Relaxed point defects in AsP6In7 (I-4m2)

Each is one defect in a periodic cell, named by the atoms that it adds and removes. Nearby atoms may have rearranged, and its site needn't be the most stable one. Unless it was free, the lattice is the bulk crystal's, which may come from another functional.

One interstitial H atom (As9HIn63P54, charge +1), loosely relaxed in r2SCAN+rVV10:
127
Lattice="12.542 0 0 0 12.542 0 6.271 6.271 20.7011" pbc="T T T"
In 4.189 2.092 1.547
In 8.349 2.094 1.545
In 12.544 2.087 1.543
In 4.213 10.427 1.518
In 8.346 10.438 1.535
In 12.541 10.442 1.536
In 4.179 6.265 1.556
In 8.355 6.271 1.553
In 12.54 6.263 1.554
P 2.092 2.09 3.017
P 6.27 2.091 3.029
P 10.449 2.103 3.012
P 2.086 6.257 3.024
P 6.268 6.277 3.024
P 10.449 6.269 3.022
P 2.117 10.398 2.967
P 6.273 10.449 3.026
P 10.44 10.429 2.993
In 2.194 12.494 4.38
In 10.367 12.535 4.412
In 2.122 4.172 4.488
In 6.268 4.187 4.478
In 10.413 4.183 4.483
In 2.104 8.348 4.483
In 6.271 8.362 4.49
In 10.435 8.358 4.484
In 6.273 12.541 4.484
P 12.561 12.256 5.735
P 12.537 4.238 5.927
P 12.541 8.362 5.932
P 4.188 4.198 5.962
P 8.348 4.197 5.96
P 4.181 8.364 5.957
P 8.36 8.366 5.959
P 4.184 12.541 5.958
P 8.358 12.545 5.963
H 12.665 13.43 6.496
In 4.185 6.286 7.431
In 8.358 6.285 7.43
In 12.544 6.323 7.429
In 4.187 10.448 7.42
In 8.358 10.45 7.423
In 4.187 14.648 7.396
In 8.329 14.651 7.4
In 12.548 10.37 7.482
In 12.518 2.579 7.786
P 6.272 6.276 8.893
P 10.451 6.275 8.892
P 14.634 6.275 8.891
P 6.271 10.45 8.887
P 10.445 10.453 8.897
P 14.647 10.453 8.9
P 6.258 14.632 8.887
P 14.678 14.646 8.941
P 10.375 14.645 8.951
In 6.268 4.185 10.35
In 10.413 4.224 10.415
In 14.662 4.221 10.41
In 6.274 8.364 10.36
In 10.448 8.36 10.37
In 14.638 8.36 10.372
In 6.269 12.538 10.351
In 10.457 12.519 10.391
In 14.622 12.523 10.388
P 4.203 4.188 11.845
P 8.331 4.189 11.848
P 12.539 4.184 11.823
P 4.187 8.363 11.823
P 8.359 8.363 11.822
P 12.543 8.363 11.82
P 4.184 12.546 11.819
P 8.353 12.544 11.82
P 12.54 12.544 11.839
In 4.188 6.284 13.302
In 8.354 6.285 13.303
In 12.543 6.277 13.291
In 12.543 10.444 13.297
In 4.183 10.453 13.284
In 8.358 10.452 13.287
In 4.183 14.629 13.295
In 8.359 14.628 13.294
In 12.542 14.642 13.299
P 10.451 6.272 14.745
P 14.634 6.272 14.746
P 6.27 10.45 14.744
P 10.448 10.448 14.742
P 14.638 10.448 14.742
P 10.449 14.632 14.747
P 14.634 14.632 14.747
P 6.27 6.279 14.761
P 6.271 14.631 14.752
In 6.27 8.368 16.217
In 10.45 8.361 16.208
In 14.633 8.361 16.208
In 6.271 12.537 16.207
In 10.449 12.537 16.203
In 14.634 12.536 16.202
In 6.271 16.723 16.21
In 10.449 16.724 16.208
In 14.633 16.724 16.208
P 8.363 8.361 17.672
P 12.541 8.359 17.667
P 16.72 8.361 17.672
P 8.361 12.539 17.666
P 12.542 12.534 17.657
P 16.722 12.539 17.664
P 8.361 16.721 17.671
P 12.541 16.72 17.666
P 16.722 16.72 17.669
In 8.365 6.269 19.13
In 12.543 6.269 19.127
In 16.719 6.269 19.129
In 8.364 10.452 19.13
In 12.542 10.45 19.126
In 16.719 10.453 19.129
In 8.362 14.629 19.127
In 12.546 14.62 19.113
In 16.721 14.628 19.126
As 6.27 6.268 20.691
As 10.455 6.268 20.693
As 14.631 6.269 20.695
As 6.27 10.449 20.69
As 10.454 10.451 20.692
As 14.629 10.454 20.692
As 6.269 14.62 20.689
As 10.46 14.608 20.676
As 14.628 14.621 20.683

One interstitial H atom (As9HIn63P54, charge -1), relaxed in r2SCAN+rVV10:
127
Lattice="12.542 0 0 0 12.542 0 6.271 6.271 20.7011" pbc="T T T"
As 8.356 4.307 0.11
As 8.361 12.408 0.111
In 8.363 2.087 1.494
In 12.554 6.25 1.549
In 4.158 6.254 1.548
In 4.158 10.467 1.546
In 12.554 10.461 1.548
In 4.185 2.092 1.566
In 12.544 2.087 1.566
In 8.357 6.542 1.734
In 8.357 10.172 1.747
H 8.348 8.369 2.826
P 2.093 2.09 3.03
P 6.283 2.099 3.015
P 10.443 2.092 3.014
P 2.087 6.273 3.028
P 2.086 10.45 3.026
P 6.197 6.239 3.051
P 10.516 6.238 3.053
P 6.194 10.497 3.054
P 10.52 10.488 3.057
In 6.321 8.367 4.443
In 2.09 4.181 4.493
In 6.26 4.164 4.497
In 10.464 4.159 4.495
In 2.09 8.363 4.504
In 10.412 8.362 4.453
In 2.089 12.541 4.493
In 6.258 12.576 4.497
In 10.463 12.57 4.497
P 4.196 8.366 5.943
P 12.53 8.365 5.949
P 4.174 4.175 5.971
P 8.363 4.183 5.954
P 12.548 4.173 5.97
P 8.362 8.363 5.982
P 8.361 12.548 5.957
P 4.173 12.557 5.97
P 12.547 12.558 5.972
In 4.178 6.288 7.405
In 8.361 6.272 7.424
In 12.546 6.283 7.407
In 4.175 10.446 7.405
In 12.544 10.447 7.407
In 8.359 10.456 7.422
In 4.172 14.638 7.439
In 8.362 14.638 7.419
In 12.554 14.638 7.439
P 6.265 6.269 8.884
P 10.458 6.268 8.882
P 14.633 6.271 8.882
P 6.263 10.459 8.882
P 10.455 10.458 8.881
P 14.631 10.456 8.881
P 6.273 14.633 8.893
P 10.451 14.634 8.893
P 14.634 14.634 8.912
In 6.265 8.365 10.335
In 10.452 8.364 10.335
In 14.628 8.364 10.339
In 6.272 4.184 10.352
In 10.452 4.185 10.352
In 14.63 4.19 10.356
In 6.27 12.54 10.352
In 10.453 12.541 10.351
In 14.632 12.534 10.356
P 4.181 4.181 11.818
P 8.362 4.185 11.819
P 12.541 4.183 11.822
P 4.177 8.361 11.806
P 8.359 8.363 11.795
P 12.539 8.362 11.806
P 4.181 12.541 11.82
P 8.363 12.538 11.817
P 12.541 12.54 11.819
In 4.177 6.274 13.276
In 8.359 6.285 13.273
In 12.543 6.277 13.28
In 4.176 10.446 13.276
In 8.359 10.439 13.273
In 12.543 10.446 13.278
In 4.179 14.632 13.283
In 8.361 14.632 13.279
In 12.544 14.632 13.282
P 6.269 6.286 14.736
P 10.448 6.283 14.736
P 14.632 6.276 14.741
P 6.268 10.435 14.735
P 10.45 10.434 14.735
P 14.631 10.442 14.741
P 6.271 14.633 14.743
P 10.451 14.63 14.743
P 14.632 14.631 14.745
In 6.244 8.361 16.228
In 10.472 8.359 16.226
In 14.631 8.36 16.222
In 6.275 12.528 16.193
In 10.443 12.526 16.195
In 14.631 12.536 16.207
In 6.277 16.736 16.195
In 10.446 16.734 16.196
In 14.632 16.725 16.207
P 8.359 8.359 17.652
P 12.557 8.358 17.706
P 16.702 8.361 17.708
P 8.358 12.541 17.664
P 12.529 12.512 17.65
P 16.733 12.518 17.651
P 8.361 16.72 17.665
P 12.531 16.742 17.652
P 16.734 16.748 17.65
In 8.362 6.277 19.124
In 8.357 10.443 19.123
In 8.362 14.63 19.144
In 12.52 14.626 19.072
In 16.748 14.634 19.069
In 12.601 6.26 19.183
In 16.664 6.264 19.185
In 12.595 10.454 19.183
In 16.659 10.461 19.182
As 14.634 14.634 20.55
As 6.272 6.276 20.683
As 10.451 6.281 20.682
As 6.267 10.439 20.681
As 10.447 10.442 20.682
As 10.462 14.631 20.693
As 18.803 14.627 20.693

One interstitial H atom (As9HIn63P54, atomic moments summing to 0.5 μB), loosely relaxed in r2SCAN+rVV10:
127
Lattice="12.542 0 0 0 12.542 0 6.271 6.271 20.7011" pbc="T T T"
In 4.194 2.081 1.548
In 8.348 2.084 1.541
In 4.188 6.273 1.545
In 4.181 10.436 1.544
In 8.339 10.434 1.534
In 12.532 10.439 1.542
In 12.54 2.084 1.553
In 8.352 6.275 1.55
In 12.533 6.266 1.565
P 2.1 2.091 3.005
P 6.272 2.088 3.026
P 10.44 2.084 3.006
P 2.098 6.281 3.006
P 6.27 6.273 3.022
P 10.436 6.277 3.017
P 2.09 10.436 3.001
P 6.264 10.439 3.016
P 10.429 10.423 2.994
In 2.143 12.536 4.437
In 10.376 12.52 4.424
In 2.118 4.186 4.461
In 6.271 4.183 4.486
In 10.422 4.176 4.466
In 2.087 8.36 4.487
In 6.265 8.358 4.492
In 10.44 8.358 4.497
In 6.266 12.53 4.475
P 12.528 12.347 5.809
P 12.543 4.224 5.858
P 4.185 12.543 5.949
P 8.345 12.536 5.948
P 4.184 4.191 5.951
P 8.355 4.182 5.952
P 4.174 8.367 5.953
P 8.354 8.362 5.958
P 12.538 8.371 5.951
H 12.501 13.505 6.585
In 4.177 6.282 7.427
In 8.357 6.274 7.426
In 12.54 6.272 7.399
In 4.178 10.456 7.418
In 8.358 10.452 7.42
In 4.205 14.641 7.404
In 8.349 14.631 7.404
In 12.54 10.399 7.477
In 12.555 2.954 8.042
P 6.269 6.277 8.887
P 10.446 6.251 8.879
P 14.634 6.256 8.883
P 10.439 10.429 8.899
P 14.641 10.436 8.9
P 6.268 10.462 8.885
P 6.278 14.645 8.883
P 10.375 14.585 8.928
P 14.731 14.593 8.94
In 6.281 12.556 10.346
In 6.28 4.191 10.356
In 10.43 4.165 10.372
In 14.67 4.176 10.381
In 10.443 8.327 10.35
In 14.643 8.335 10.354
In 6.275 8.371 10.352
In 10.449 12.503 10.38
In 14.649 12.508 10.386
P 4.21 4.201 11.845
P 8.35 4.189 11.841
P 12.546 4.168 11.82
P 12.541 8.343 11.808
P 4.189 8.368 11.819
P 8.358 8.36 11.822
P 4.204 12.538 11.833
P 8.357 12.536 11.832
P 12.546 12.528 11.825
In 4.2 6.29 13.296
In 8.352 6.278 13.295
In 12.543 6.254 13.279
In 8.356 10.447 13.289
In 12.544 10.429 13.276
In 4.197 10.451 13.292
In 4.197 14.638 13.284
In 8.359 14.631 13.286
In 12.548 14.63 13.285
P 10.45 6.272 14.74
P 14.641 6.271 14.738
P 10.454 10.439 14.738
P 14.637 10.445 14.736
P 10.452 14.625 14.74
P 14.644 14.626 14.735
P 6.277 6.283 14.768
P 6.277 10.441 14.761
P 6.277 14.632 14.758
In 6.282 8.364 16.232
In 10.456 8.357 16.206
In 14.635 8.358 16.199
In 6.275 12.538 16.211
In 10.448 12.531 16.195
In 14.631 12.534 16.194
In 6.279 16.725 16.212
In 10.448 16.719 16.194
In 14.636 16.72 16.19
P 8.376 8.361 17.683
P 12.547 8.358 17.667
P 16.719 8.36 17.674
P 8.366 12.535 17.67
P 12.539 12.533 17.655
P 16.719 12.537 17.661
P 8.368 16.722 17.672
P 12.542 16.718 17.65
P 16.722 16.72 17.661
In 8.368 6.268 19.138
In 12.546 6.261 19.118
In 16.722 6.266 19.127
In 8.369 10.453 19.143
In 12.548 10.45 19.125
In 16.722 10.453 19.13
In 8.359 14.628 19.129
In 12.538 14.628 19.106
In 16.716 14.63 19.121
As 6.27 10.449 20.697
As 10.463 10.448 20.695
As 14.632 10.451 20.693
As 10.456 14.626 20.677
As 14.62 14.622 20.673
As 18.806 14.619 20.687
As 6.27 18.807 20.692
As 10.462 18.803 20.69
As 14.63 18.805 20.687
